Relaxed structures from a DFT study of these cases:
- bulk wurtzite Al0.67Sc0.33N; ordered alloy with zigzag chains of the rarer cation, stress-free
- bulk rock-salt TiN; stress-free
- a shorted capacitor of wurtzite Al0.67Sc0.33N (0001) between Ti-ended TiN(111) electrodes; 8 cation planes thick, ordered alloy with zigzag chains of the rarer cation, rock-salt TiN strained to fit the film, abrupt single-domain model

They can include metastable forms, forms that only their symmetry keeps from distorting, and reference structures, such as a clean host or a free molecule. Many lattices were held, and may come from another functional. Learned potentials proposed many of the starting structures, and made any amorphous part.

A periodic stack of film and electrode (16 Al, 39 N, 8 Sc and 16 Ti atoms), relaxed in r2SCAN+rVV10 with its third lattice vector free:
79
Lattice="5.6364 0 0 -2.8182 4.9051 0 1.3137 -1.5235 30.4616" pbc="T T T"
N 2.959 1.841 1.738
N 0.142 3.072 1.743
N 5.497 0.003 2.056
Sc 1.98 0.004 2.257
Al -0.928 1.693 2.437
Al 1.891 3.218 2.439
N 4.625 1.8 4.289
N 1.807 3.11 4.291
N 2.068 0.002 4.408
Sc 5.611 0.003 4.787
Al 2.851 1.672 4.91
Al 0.032 3.238 4.909
N 2.922 1.774 6.777
N 0.104 3.132 6.776
N 5.517 0.001 6.937
Sc 1.961 0.001 7.343
Al 4.705 1.679 7.392
Al 1.887 3.227 7.391
N 4.629 1.784 9.266
N 1.811 3.122 9.266
N 2.045 0 9.467
Sc 5.587 0 9.819
Al 2.853 1.685 9.9
Al 0.035 3.221 9.9
N 2.929 1.783 11.774
N 0.111 3.121 11.775
N 5.509 0 11.93
Sc 1.955 0 12.314
Al 4.711 1.672 12.395
Al 1.893 3.232 12.395
N 4.643 1.764 14.268
N 1.827 3.14 14.268
N 2.032 -0.002 14.444
Sc 5.597 0.001 14.885
Al 2.854 1.676 14.88
Al 0.039 3.226 14.877
N 2.928 1.77 16.74
N 0.12 3.122 16.738
N 5.498 0.004 17.066
Sc 2.014 -0.016 17.403
Al 4.679 1.725 17.418
Al 1.878 3.182 17.41
N 4.466 2.497 19.205
N 1.677 2.56 19.228
N 3.028 0.122 19.269
Ti 0.238 3.381 20.245
Ti 4.443 0.927 20.395
Ti 1.677 0.958 20.428
Ti 3.071 3.347 20.375
N 1.657 -0.714 21.629
N 4.475 -0.72 21.625
N 0.241 1.745 21.633
N 3.071 1.745 21.643
Ti 3.066 0.085 22.878
Ti 5.883 0.103 22.916
Ti 1.644 2.569 22.878
Ti 4.485 2.564 22.881
N 1.657 0.922 24.172
N 4.471 0.921 24.179
N 0.246 3.375 24.167
N 3.064 3.374 24.179
Ti 3.061 1.738 25.423
Ti 1.661 -0.711 25.458
Ti 4.47 -0.72 25.457
Ti 0.251 1.745 25.455
N 3.08 0.102 26.714
N 5.872 0.107 26.669
N 1.646 2.548 26.705
N 4.47 2.585 26.685
Ti 1.64 0.894 27.888
Ti 4.484 0.989 27.889
Ti 3.051 3.382 27.876
Ti 0.254 3.371 27.956
N 5.863 0.256 29.533
N 3.034 1.587 29.502
N 0.478 3.379 30.138
Al 4.112 0.135 30.357
Al 1.284 1.71 30.364
Sc 4.045 3.375 30.375

A periodic stack of film and electrode (16 Al, 39 N, 8 Sc and 16 Ti atoms), relaxed in r2SCAN+rVV10 with its third lattice vector free:
79
Lattice="5.6364 0 0 -2.8182 4.9051 0 0.2757 -3.1704 31.6739" pbc="T T T"
Al 2.811 1.595 0.016
N 0.197 2.991 1.723
N 2.98 1.72 1.851
N 5.512 -0.059 1.977
Sc 1.993 -0.116 2.195
Al -0.878 1.619 2.407
Al 1.927 3.161 2.398
N -0.954 1.734 4.275
N 1.854 3.069 4.273
N 2.09 -0.065 4.431
Sc 0.011 -0.056 4.748
Al 2.893 1.614 4.838
Al 0.079 3.176 4.865
N 2.971 1.723 6.729
N 0.153 3.07 6.745
N -0.077 -0.056 6.929
Sc 2.009 -0.054 7.231
Al -0.889 1.622 7.322
Al 1.935 3.168 7.323
N -0.962 1.722 9.209
N 1.859 3.067 9.209
N 2.087 -0.057 9.409
Sc 0 -0.057 9.71
Al 2.896 1.624 9.798
Al 0.078 3.166 9.794
N 2.975 1.723 11.68
N 0.158 3.066 11.677
N -0.074 -0.058 11.906
Sc 2.024 -0.059 12.187
Al -0.886 1.633 12.277
Al 1.93 3.156 12.278
N -0.97 1.744 14.156
N 1.847 3.048 14.157
N 2.108 -0.057 14.387
Sc -0.007 -0.057 14.605
Al 2.903 1.631 14.769
Al 0.083 3.16 14.772
N -0.144 -0.055 16.722
N 2.978 1.757 16.662
N 0.159 3.034 16.668
Al 4.756 -1.702 17.222
Sc 1.962 -0.054 17.153
Al -0.883 1.588 17.223
Ti -0.787 -0.062 19.706
Ti 0.569 2.429 19.746
Ti -2.269 2.374 19.751
Ti 1.991 -0.053 19.939
N 1.974 -1.707 20.999
N 4.802 -1.684 20.985
N 0.565 0.781 20.995
N 3.421 0.765 20.996
Ti 0.569 -0.867 22.24
Ti 3.402 -0.873 22.243
Ti -0.831 1.582 22.232
Ti 1.985 1.592 22.244
N 1.984 -0.051 23.524
N -0.831 -0.049 23.515
N -2.241 2.407 23.509
N 0.585 2.391 23.521
Ti 2.005 -1.706 24.8
Ti 4.811 -1.687 24.826
Ti 0.578 0.755 24.845
Ti 3.409 0.766 24.802
N 3.389 -0.826 25.939
N -0.833 1.576 25.917
N 0.623 -0.935 26.039
N 1.945 1.583 26.063
Ti 2.056 -0.053 27.206
Ti 5.108 -1.829 27.579
Ti -0.607 1.667 27.84
N 3.21 -1.586 28.377
N -0.042 -0.035 28.396
N 3.214 1.514 28.453
Ti 3.836 -0.257 29.575
N 4.823 -1.291 30.91
N 2.26 -0.051 30.911
N -0.547 1.677 31.426
Sc 5.855 -3.067 31.486
Al 0.411 0.062 31.511
